Relaxed crystal structures

TiO2 (C2/c), relaxed in r2SCAN:
{"group": "C2/c", "cell": {"a": 10.563, "b": 9.124, "c": 5.559, "beta": 109.6}, "sites": [["Ti", "4e", 0, 0.9123, 0.25], ["Ti", "8f", 0.2791, 0.1013, 0.1821], ["O", "8f", 0.0967, 0.0671, 0.1276], ["O", "8f", 0.3539, 0.2855, 0.2067], ["O", "8f", 0.3422, -0.0261, 0.0023]]}

TiO2 (Pn-3m), relaxed in r2SCAN:
{"group": "Pn-3m", "origin": 1, "cell": {"a": 4.211}, "sites": [["Ti", "2a", 0, 0, 0], ["O", "4b", 0.25, 0.25, 0.25]]}

TiO2 (P42/nmc), relaxed in r2SCAN:
{"group": "P4_2/nmc", "origin": 1, "cell": {"a": 7.935, "c": 7.22}, "sites": [["Ti", "2b", 0, 0, 0.5], ["Ti", "8g", 0, 0.2699, 0.1178], ["O", "8g", 0, 0.1812, 0.3477], ["O", "8f", 0.1816, 0.1816, 0], ["O", "4d", 0, 0.5, 0.1307]]}

TiO2 (P42/n), relaxed in r2SCAN:
{"group": "P4_2/n", "origin": 2, "cell": {"a": 7.744, "c": 7.102}, "sites": [["Ti", "2a", 0.25, 0.25, 0.25], ["Ti", "8g", 0.0157, 0.7437, 0.1302], ["O", "4e", 0.75, 0.25, 0.383], ["O", "8g", 0.0551, 0.406, 0.6889], ["O", "8g", 0.0772, 0.3186, 0.0941]]}

TiO2 (C2), relaxed in r2SCAN:
{"group": "C2", "cell": {"a": 10.253, "b": 3.82, "c": 6.498, "beta": 92.25}, "sites": [["Ti", "2a", 0, 0, 0], ["Ti", "4c", 0.2643, 0.248, 0.3184], ["O", "4c", 0.2403, 0.2491, 0.6163], ["O", "4c", 0.1305, 0.2474, 0.1297], ["O", "4c", 0.4209, 0.2535, 0.1994]]}

TiO2 (C2), relaxed in r2SCAN:
{"group": "C2", "cell": {"a": 17.566, "b": 3.26, "c": 6.367, "beta": 111.16}, "sites": [["Ti", "2a", 0, 0.268, 0], ["Ti", "2b", 0, 0.7889, 0.5], ["Ti", "4c", 0.1693, 0.3839, 0.8863], ["O", "4c", 0.9887, -0.1231, 0.7845], ["O", "4c", 0.1126, 0.3829, 0.0617], ["O", "4c", 0.0785, 0.387, 0.6072], ["O", "4c", 0.2864, 0.3849, 0.1537]]}

TiO2 (I-42d), relaxed in r2SCAN:
{"group": "I-42d", "cell": {"a": 10.64, "c": 5.01}, "sites": [["Ti", "4a", 0, 0, 0], ["Ti", "8d", 0.3528, 0.25, 0.125], ["O", "8d", 0.6837, 0.25, 0.125], ["O", "16e", 0.062, 0.1236, 0.7886]]}

TiO2 (C2/c), relaxed in r2SCAN:
{"group": "C2/c", "cell": {"a": 7.956, "b": 13.997, "c": 8.122, "beta": 121.17}, "sites": [["Ti", "8f", 0.1348, 0.1106, 0.0668], ["Ti", "8f", 0.5082, 0.157, 0.544], ["O", "4a", 0, 0, 0], ["O", "4e", 0.5, 0.1137, 0.75], ["O", "8f", 0.2586, 0.1293, 0.9343], ["O", "8f", 0.3163, 0.1056, 0.3206], ["O", "8f", 0.02, 0.2142, 0.4727]]}
